Relaxed structures: P-3m1 Sb2Te(0001) on Pm-3m BaNbO3(111)

7 cells of Sb2Te(0001) on 4 of BaNbO3(111), with [1-540] along [10-1]; the film is strained by +1.2% and +1.2% in the plane and −1.7% along its normal. The learned potential PET-MAD placed the film on the substrate, for up to three pairs of terminations. DFT then relaxed up to 6 Å on each side of the interface, with the rest of the substrate held and the rest of the film rigid, and the same atoms of each slab alone.

The interface (20 Ba, 20 Nb, 60 O, 42 Sb and 21 Te atoms), relaxed in r2SCAN+rVV10:
163
Lattice="11.56 0 0 -5.78 10.0112 0 0 0 40.96" pbc="T T F"
Ba 2.885 1.675 6.582
Ba 8.665 1.675 6.582
Ba -0.005 6.681 6.582
Ba 5.775 6.681 6.582
O 0.019 1.636 6.896
O 5.799 1.636 6.896
O -1.488 4.166 6.903
O 1.462 4.206 6.898
O 4.292 4.166 6.903
O 7.242 4.206 6.898
O -2.871 6.642 6.896
O 2.909 6.642 6.896
O -4.378 9.172 6.903
O -1.428 9.211 6.898
O 1.402 9.172 6.903
O 4.352 9.211 6.898
Nb 5.776 0.002 7.722
Nb 11.556 0.002 7.722
Nb 2.886 5.008 7.722
Nb 8.666 5.008 7.722
Ba -0.002 3.338 8.936
Ba 5.778 3.338 8.936
Ba -2.892 8.344 8.936
Ba 2.888 8.344 8.936
O 1.474 0.848 9.222
O 7.254 0.848 9.222
O 4.311 0.853 9.222
O 10.091 0.853 9.222
O 2.885 3.307 9.223
O 8.665 3.307 9.223
O -1.416 5.854 9.222
O 1.421 5.859 9.222
O 4.364 5.854 9.222
O 7.201 5.859 9.222
O -0.005 8.313 9.223
O 5.774 8.313 9.223
Nb 2.89 1.67 10.248
Nb 8.67 1.67 10.248
Nb 0 6.676 10.248
Nb 5.78 6.676 10.248
Ba 0 0 11.507
O 2.89 0 11.507
Ba 5.78 0 11.507
O 8.67 0 11.507
O -1.445 2.503 11.507
O 1.445 2.503 11.507
O 4.335 2.503 11.507
O 7.225 2.503 11.507
Ba -2.89 5.006 11.507
O 0 5.006 11.507
Ba 2.89 5.006 11.507
O 5.78 5.006 11.507
O -4.335 7.508 11.507
O -1.445 7.508 11.507
O 1.445 7.508 11.507
O 4.335 7.508 11.507
Nb 0.004 3.337 12.683
Nb 5.779 3.334 12.673
Nb -2.885 8.343 12.685
Nb 2.893 8.343 12.697
Ba 2.896 1.664 13.822
O 5.788 1.671 13.835
Ba 8.683 1.659 13.754
O -1.441 4.16 13.845
O 1.429 4.172 13.84
O 7.221 4.157 13.838
O -2.914 6.688 13.829
Ba -0.008 6.686 13.791
Ba 5.77 6.673 13.783
O -4.308 9.188 13.843
O 0.02 1.688 13.88
O 4.345 4.167 13.867
O 2.877 6.689 13.876
O -1.462 9.165 13.875
O 1.453 9.168 13.868
O 4.335 9.176 13.866
Nb -2.889 5.035 15.045
Nb 5.771 0.008 15.078
Nb 2.868 4.986 15.077
Nb -5.704 9.99 15.073
Ba 5.801 3.33 16.089
O -1.435 5.93 16.082
O 5.861 8.255 16.107
O 1.536 0.804 16.24
O 10.146 0.833 16.233
O 4.361 0.925 16.191
O 7.285 0.862 16.179
O 2.842 3.304 16.18
O 8.689 3.341 16.224
Ba 0.04 3.352 16.168
O 1.359 5.812 16.213
O 7.176 5.806 16.164
O 4.287 5.855 16.234
O 0.033 8.341 16.246
Ba 2.855 8.304 16.201
Ba -2.912 8.339 16.256
Nb 8.723 1.669 17.155
Nb 5.768 6.663 17.237
Nb -0.011 6.673 17.262
Nb 2.942 1.709 17.35
Te 4.927 8.644 19.065
Te 4.56 3.659 19.191
Te -1.741 5.229 19.168
Te -1.578 9.779 19.205
Te 0.906 2.22 19.383
Te 1.608 6.842 19.529
Sb 7.221 6.519 19.643
Te 8.037 1.139 19.689
Sb -3.976 9.213 20.682
Sb 2.336 4.165 21.074
Sb 5.558 1.684 21.299
Sb -0.765 7.102 21.27
Sb 9.804 2.862 21.458
Sb 3.252 8.578 21.483
Te 3.135 1.949 23.034
Te 7.382 3.506 22.953
Te 4.105 6.219 22.969
Te 10.733 0.512 23.057
Te -0.034 4.827 23.055
Te 0.674 9.201 23.08
Te -3.3 7.682 23.171
Sb 8.188 1.025 25.002
Sb 0.757 2.455 25.002
Sb 4.885 3.885 25.002
Sb -2.546 5.315 25.002
Sb 1.582 6.745 25.002
Sb 5.711 8.176 25.002
Sb -1.72 9.606 25.002
Te 1.584 0.071 26.664
Te 5.712 1.502 26.664
Te 9.841 2.932 26.664
Te 2.409 4.362 26.664
Te 6.538 5.792 26.664
Te -0.894 7.222 26.664
Te 3.235 8.652 26.664
Sb 10.667 0.548 29.159
Sb 3.236 1.978 29.159
Sb 7.364 3.408 29.159
Sb -0.067 4.838 29.159
Sb 4.061 6.268 29.159
Sb -3.37 7.699 29.159
Sb 0.759 9.129 29.159
Sb 8.186 1.022 30.646
Sb 0.755 2.452 30.646
Sb 4.883 3.882 30.646
Sb -2.548 5.312 30.646
Sb 1.58 6.743 30.646
Sb 5.709 8.173 30.646
Sb -1.722 9.603 30.646
Sb 1.59 0.078 32.922
Sb 5.718 1.508 32.922
Sb 9.847 2.938 32.922
Sb 2.416 4.368 32.922
Sb 6.544 5.799 32.922
Sb -0.887 7.229 32.922
Sb 3.241 8.659 32.922
Sb 10.672 0.551 34.412
Sb 3.241 1.981 34.412
Sb 7.369 3.412 34.412
Sb -0.062 4.842 34.412
Sb 4.066 6.272 34.412
Sb -3.365 7.702 34.412
Sb 0.763 9.132 34.412

The strained slab of P-3m1 Sb2Te(0001) alone (42 Sb and 21 Te atoms), relaxed in r2SCAN+rVV10:
63
Lattice="11.56 0 0 -5.78 10.0112 0 0 0 28" pbc="T T F"
Te 8.17 1.015 6.529
Te 0.738 2.445 6.529
Te 4.867 3.875 6.529
Te -2.564 5.305 6.529
Te 1.564 6.735 6.529
Te 5.693 8.165 6.529
Te -1.739 9.596 6.529
Sb 1.572 0.072 8.171
Sb 5.7 1.502 8.171
Sb 9.829 2.932 8.171
Sb 2.398 4.363 8.171
Sb 6.526 5.793 8.171
Sb -0.905 7.223 8.171
Sb 3.223 8.653 8.171
Te 10.648 0.541 10.114
Te 3.217 1.971 10.114
Te 7.345 3.401 10.114
Te -0.086 4.832 10.114
Te 4.042 6.262 10.114
Te -3.389 7.692 10.114
Te 0.74 9.122 10.114
Sb 8.174 1.02 12.038
Sb 0.743 2.45 12.038
Sb 4.871 3.88 12.038
Sb -2.56 5.31 12.038
Sb 1.568 6.74 12.038
Sb 5.697 8.17 12.038
Sb -1.735 9.601 12.038
Te 1.57 0.066 13.701
Te 5.698 1.496 13.701
Te 9.827 2.927 13.701
Te 2.395 4.357 13.701
Te 6.524 5.787 13.701
Te -0.907 7.217 13.701
Te 3.221 8.647 13.701
Sb 10.653 0.542 16.196
Sb 3.222 1.973 16.196
Sb 7.35 3.403 16.196
Sb -0.081 4.833 16.196
Sb 4.048 6.263 16.196
Sb -3.384 7.693 16.196
Sb 0.745 9.124 16.196
Sb 8.172 1.017 17.683
Sb 0.741 2.447 17.683
Sb 4.869 3.877 17.683
Sb -2.562 5.307 17.683
Sb 1.567 6.737 17.683
Sb 5.695 8.168 17.683
Sb -1.736 9.598 17.683
Sb 1.576 0.073 19.959
Sb 5.705 1.503 19.959
Sb 9.833 2.933 19.959
Sb 2.402 4.363 19.959
Sb 6.53 5.793 19.959
Sb -0.901 7.224 19.959
Sb 3.227 8.654 19.959
Sb 10.658 0.546 21.449
Sb 3.227 1.976 21.449
Sb 7.355 3.406 21.449
Sb -0.076 4.837 21.449
Sb 4.052 6.267 21.449
Sb -3.379 7.697 21.449
Sb 0.749 9.127 21.449

The interface (20 Ba, 20 Nb, 60 O, 42 Sb and 21 Te atoms), relaxed in r2SCAN+rVV10:
163
Lattice="11.56 0 0 -5.78 10.0112 0 0 0 40.96" pbc="T T F"
Ba 2.885 1.675 6.61
Ba 8.665 1.675 6.61
Ba -0.005 6.681 6.61
Ba 5.775 6.681 6.61
O 0.019 1.636 6.924
O 5.799 1.636 6.924
O -1.488 4.166 6.932
O 1.462 4.206 6.927
O 4.292 4.166 6.932
O 7.242 4.206 6.927
O -2.871 6.642 6.924
O 2.909 6.642 6.924
O -4.378 9.172 6.932
O -1.428 9.211 6.927
O 1.402 9.172 6.932
O 4.352 9.211 6.927
Nb 5.776 0.002 7.751
Nb 11.556 0.002 7.751
Nb 2.886 5.008 7.751
Nb 8.666 5.008 7.751
Ba -0.002 3.338 8.964
Ba 5.778 3.338 8.964
Ba -2.892 8.344 8.964
Ba 2.888 8.344 8.964
O 1.474 0.848 9.251
O 7.254 0.848 9.251
O 4.311 0.853 9.251
O 10.091 0.853 9.251
O 2.885 3.307 9.251
O 8.665 3.307 9.251
O -1.416 5.854 9.251
O 1.421 5.859 9.251
O 4.364 5.854 9.251
O 7.201 5.859 9.251
O -0.005 8.313 9.251
O 5.774 8.313 9.251
Nb 2.89 1.67 10.276
Nb 8.67 1.67 10.276
Nb 0 6.676 10.276
Nb 5.78 6.676 10.276
Ba 0 0 11.536
O 2.89 0 11.536
Ba 5.78 0 11.536
O 8.67 0 11.536
O -1.445 2.503 11.536
O 1.445 2.503 11.536
O 4.335 2.503 11.536
O 7.225 2.503 11.536
Ba -2.89 5.006 11.536
O 0 5.006 11.536
Ba 2.89 5.006 11.536
O 5.78 5.006 11.536
O -4.335 7.508 11.536
O -1.445 7.508 11.536
O 1.445 7.508 11.536
O 4.335 7.508 11.536
Nb 0.001 3.334 12.704
Nb 5.782 3.337 12.712
Nb -2.889 8.342 12.704
Nb 2.888 8.342 12.712
Ba 2.89 1.657 13.816
Ba 8.665 1.671 13.831
Ba 0.013 6.679 13.83
Ba 5.774 6.681 13.82
O 0.001 1.667 13.885
O 5.791 1.68 13.887
O 1.455 4.141 13.884
O -1.433 4.169 13.868
O 4.34 4.162 13.881
O 7.21 4.173 13.892
O -2.904 6.678 13.87
O 2.877 6.682 13.88
O -4.343 9.153 13.887
O -1.446 9.173 13.872
O 1.466 9.182 13.887
O 4.309 9.18 13.89
Nb -2.854 5.001 15.089
Nb 2.903 5.016 15.102
Nb 0.022 10 15.113
Nb 5.747 9.996 15.114
Ba -0.014 3.36 16.144
Ba -2.799 8.327 16.113
O 1.482 0.807 16.192
O 4.326 0.831 16.238
O 10.092 0.861 16.243
O 8.676 3.33 16.216
Ba 5.746 3.354 16.153
O 1.405 5.795 16.195
O -1.407 5.907 16.175
O 4.359 5.877 16.19
O 0.069 8.306 16.204
O 5.709 8.321 16.237
Ba 2.89 8.355 16.245
O 7.274 0.833 16.26
O 2.908 3.302 16.319
O 7.245 5.844 16.301
Nb 2.857 1.635 17.286
Nb 8.637 1.697 17.31
Nb 0.049 6.642 17.327
Nb 5.856 6.63 17.297
Sb 0.717 2.036 19.213
Sb -4.179 8.322 19.156
Sb 6.551 2.636 19.316
Sb -1.407 4.913 19.29
Sb 2.304 6.168 19.334
Sb -0.496 8.608 19.513
Sb 9.128 0.168 19.728
Sb 5.154 5.34 19.705
Sb 4.107 1.23 19.877
Sb 0.825 4.25 20.974
Sb -2.393 7.051 20.994
Sb -5.627 9.882 21.005
Sb 1.767 8.265 21.241
Sb 8.542 2.519 21.257
Sb 6.865 0.801 23.217
Sb -0.595 2.178 23.324
Sb 3.489 3.58 23.264
Sb 7.622 5.006 23.291
Sb 0.17 6.482 23.331
Sb 4.335 7.868 23.28
Sb -3.095 9.295 23.298
Sb 9.275 0.245 24.799
Sb 1.844 1.675 24.799
Sb 5.973 3.105 24.799
Sb -1.459 4.535 24.799
Sb 2.67 5.965 24.799
Sb 6.798 7.396 24.799
Sb -0.633 8.826 24.799
Te 4.322 1.201 27.295
Te 8.451 2.631 27.295
Te 1.019 4.061 27.295
Te 5.148 5.491 27.295
Te -2.284 6.921 27.295
Te 1.845 8.352 27.295
Te -5.586 9.782 27.295
Sb 6.798 0.724 28.957
Sb -0.633 2.154 28.957
Sb 3.495 3.584 28.957
Sb 7.624 5.014 28.957
Sb 0.192 6.444 28.957
Sb 4.321 7.875 28.957
Sb -3.11 9.305 28.957
Te 9.274 0.247 30.852
Te 1.843 1.677 30.852
Te 5.972 3.107 30.852
Te -1.46 4.538 30.852
Te 2.669 5.968 30.852
Te 6.797 7.398 30.852
Te -0.634 8.828 30.852
Sb 4.318 1.205 32.792
Sb 8.447 2.635 32.792
Sb 1.015 4.065 32.792
Sb 5.144 5.495 32.792
Sb -2.288 6.926 32.792
Sb 1.841 8.356 32.792
Sb -5.591 9.786 32.792
Te 6.798 0.722 34.444
Te -0.633 2.152 34.444
Te 3.495 3.582 34.444
Te 7.624 5.012 34.444
Te 0.193 6.442 34.444
Te 4.321 7.872 34.444
Te -3.11 9.303 34.444

The strained slab of P-3m1 Sb2Te(0001) alone (42 Sb and 21 Te atoms), relaxed in r2SCAN+rVV10:
63
Lattice="11.56 0 0 -5.78 10.0112 0 0 0 28" pbc="T T F"
Sb 9.273 0.235 6.5
Sb 1.842 1.665 6.5
Sb 5.97 3.095 6.5
Sb -1.461 4.525 6.5
Sb 2.667 5.955 6.5
Sb 6.796 7.386 6.5
Sb -0.636 8.816 6.5
Sb 4.318 1.188 8.005
Sb 8.446 2.619 8.005
Sb 1.015 4.049 8.005
Sb 5.143 5.479 8.005
Sb -2.288 6.909 8.005
Sb 1.841 8.339 8.005
Sb -5.591 9.77 8.005
Sb 6.805 0.721 10.313
Sb -0.627 2.151 10.313
Sb 3.502 3.581 10.313
Sb 7.63 5.011 10.313
Sb 0.199 6.441 10.313
Sb 4.327 7.872 10.313
Sb -3.104 9.302 10.313
Sb 9.279 0.242 11.807
Sb 1.848 1.672 11.807
Sb 5.976 3.103 11.807
Sb -1.455 4.533 11.807
Sb 2.673 5.963 11.807
Sb 6.802 7.393 11.807
Sb -0.63 8.823 11.807
Te 4.326 1.198 14.303
Te 8.454 2.628 14.303
Te 1.023 4.059 14.303
Te 5.152 5.489 14.303
Te -2.28 6.919 14.303
Te 1.849 8.349 14.303
Te -5.583 9.779 14.303
Sb 6.802 0.721 15.964
Sb -0.63 2.151 15.964
Sb 3.499 3.582 15.964
Sb 7.628 5.012 15.964
Sb 0.196 6.442 15.964
Sb 4.325 7.872 15.964
Sb -3.107 9.302 15.964
Te 9.278 0.244 17.86
Te 1.847 1.675 17.86
Te 5.975 3.105 17.86
Te -1.456 4.535 17.86
Te 2.672 5.965 17.86
Te 6.801 7.395 17.86
Te -0.63 8.825 17.86
Sb 4.322 1.202 19.8
Sb 8.45 2.632 19.8
Sb 1.019 4.062 19.8
Sb 5.147 5.493 19.8
Sb -2.284 6.923 19.8
Sb 1.844 8.353 19.8
Sb -5.587 9.783 19.8
Te 6.802 0.719 21.452
Te -0.629 2.149 21.452
Te 3.499 3.579 21.452
Te 7.628 5.01 21.452
Te 0.196 6.44 21.452
Te 4.325 7.87 21.452
Te -3.107 9.3 21.452

The interface (20 Ba, 20 Nb, 60 O, 42 Sb and 21 Te atoms), relaxed in r2SCAN+rVV10:
163
Lattice="11.56 0 0 -5.78 10.0112 0 0 0 43.2" pbc="T T F"
Nb 0.001 0.005 7.183
Nb 5.782 0.005 7.183
Nb -2.889 5.011 7.183
Nb 2.892 5.011 7.183
O 1.476 0.861 7.898
O 4.294 0.855 7.883
O 7.256 0.861 7.898
O 10.074 0.855 7.883
O 2.886 3.307 7.904
O 8.666 3.307 7.904
O -1.414 5.867 7.898
O 1.404 5.861 7.883
O 4.366 5.867 7.898
O 7.184 5.861 7.883
O -0.004 8.312 7.904
O 5.776 8.312 7.904
Ba -0.003 3.34 8.191
Ba 5.777 3.34 8.191
Ba -2.893 8.345 8.191
Ba 2.887 8.345 8.191
Nb 2.891 1.669 9.218
Nb 8.671 1.669 9.218
Nb 0.001 6.675 9.218
Nb 5.781 6.675 9.218
O -1.437 2.504 10.377
O 1.441 2.503 10.378
O 4.343 2.504 10.377
O 7.221 2.503 10.378
O 0 4.999 10.374
O 5.78 4.999 10.374
O -4.327 7.51 10.377
O -1.449 7.509 10.378
O 1.453 7.51 10.377
O 4.331 7.509 10.378
O -2.89 10.004 10.374
O 2.89 10.004 10.374
Ba 2.889 5.004 10.505
Ba 8.669 5.004 10.505
Ba -0.001 10.009 10.505
Ba 5.779 10.009 10.505
Nb 0.001 3.337 11.585
Nb 5.781 3.337 11.585
Nb -2.889 8.342 11.585
Nb 2.891 8.342 11.585
O -0.026 1.655 12.697
O 5.758 1.653 12.725
O -1.443 4.202 12.71
O 1.468 4.164 12.717
O 4.338 4.201 12.706
O 7.254 4.159 12.71
O -2.917 6.659 12.723
O 2.866 6.66 12.7
O -4.333 9.203 12.72
O -1.415 9.164 12.694
O 1.448 9.203 12.72
O 4.359 9.167 12.715
Ba 2.89 1.669 12.844
Ba -0.001 6.672 12.845
Ba 5.784 6.679 12.848
Ba 8.666 1.665 12.85
Nb 0.007 0.007 14.044
Nb 5.764 0.001 14.033
Nb 2.906 5.003 14.037
Nb 8.662 4.999 14.035
O 4.282 0.729 14.992
O 10.096 0.789 14.994
O 1.393 0.925 14.987
O 8.749 3.337 14.99
O 2.984 3.354 14.998
O 7.191 5.747 15.017
O 1.449 5.793 15.014
O -1.493 5.874 15.021
O 4.304 5.91 14.974
O 0.043 8.346 14.998
O 5.851 8.378 15.03
O 7.15 0.864 15.055
Ba 5.777 3.306 15.413
Ba 0.04 3.356 15.366
Ba -2.938 8.327 15.407
Ba 2.906 8.364 15.351
Nb -0.007 6.697 16.518
Nb 2.872 1.658 16.578
Nb 8.725 1.712 16.555
Nb 5.75 6.609 16.57
O 2.46 0.051 17.348
O 4.473 2.081 17.344
O -1.306 2.311 17.346
O 1.472 7.405 17.339
O 4.478 7.673 17.349
O 8.534 0.081 17.37
O 7.462 2.75 17.369
O 1.702 2.804 17.371
O 5.368 5.015 17.358
O -0.139 5.08 17.36
O 7.289 7.145 17.397
O -1.326 7.648 17.354
Ba 0.096 9.932 17.872
Ba -2.742 5.022 18.061
Ba 2.779 5.155 18.091
Ba 5.667 9.939 18.096
Te -0.377 6.055 21.047
Te 10.38 1.797 21.11
Te 2.949 3.199 21.129
Te 3.741 7.495 21.059
Te -3.655 8.939 21.077
Te 7.047 4.618 21.152
Te 6.272 0.375 21.259
Sb 0.499 3.729 22.706
Sb -2.83 6.535 22.746
Sb 3.788 0.8 22.848
Sb 4.55 5.168 22.78
Sb 1.355 7.986 22.781
Sb 5.502 9.451 22.769
Sb 7.951 2.317 22.863
Te 1.288 1.319 24.655
Te 5.43 2.757 24.666
Te -1.984 4.21 24.669
Te 2.129 5.599 24.664
Te 6.263 7.044 24.66
Te -1.175 8.46 24.662
Te 2.964 9.883 24.662
Sb 6.266 0.367 26.609
Sb 10.394 1.797 26.609
Sb 2.963 3.227 26.609
Sb 7.091 4.657 26.609
Sb -0.34 6.087 26.609
Sb 3.789 7.518 26.609
Sb -3.643 8.948 26.609
Te 3.79 0.844 28.271
Te 7.918 2.274 28.271
Te 0.487 3.704 28.271
Te 4.615 5.134 28.271
Te -2.816 6.564 28.271
Te 1.313 7.995 28.271
Te 5.441 9.425 28.271
Sb 1.313 1.32 30.767
Sb 5.442 2.75 30.767
Sb -1.989 4.18 30.767
Sb 2.139 5.61 30.767
Sb 6.268 7.041 30.767
Sb -1.164 8.471 30.767
Sb 2.965 9.901 30.767
Sb 6.264 0.364 32.253
Sb 10.393 1.794 32.253
Sb 2.961 3.224 32.253
Sb 7.09 4.654 32.253
Sb -0.342 6.085 32.253
Sb 3.787 7.515 32.253
Sb -3.645 8.945 32.253
Sb 3.796 0.85 34.529
Sb 7.925 2.28 34.529
Sb 0.493 3.71 34.529
Sb 4.622 5.141 34.529
Sb -2.81 6.571 34.529
Sb 1.319 8.001 34.529
Sb 5.448 9.431 34.529
Sb 1.318 1.323 36.02
Sb 5.447 2.754 36.02
Sb -1.985 4.184 36.02
Sb 2.144 5.614 36.02
Sb 6.272 7.044 36.02
Sb -1.159 8.474 36.02
Sb 2.97 9.904 36.02
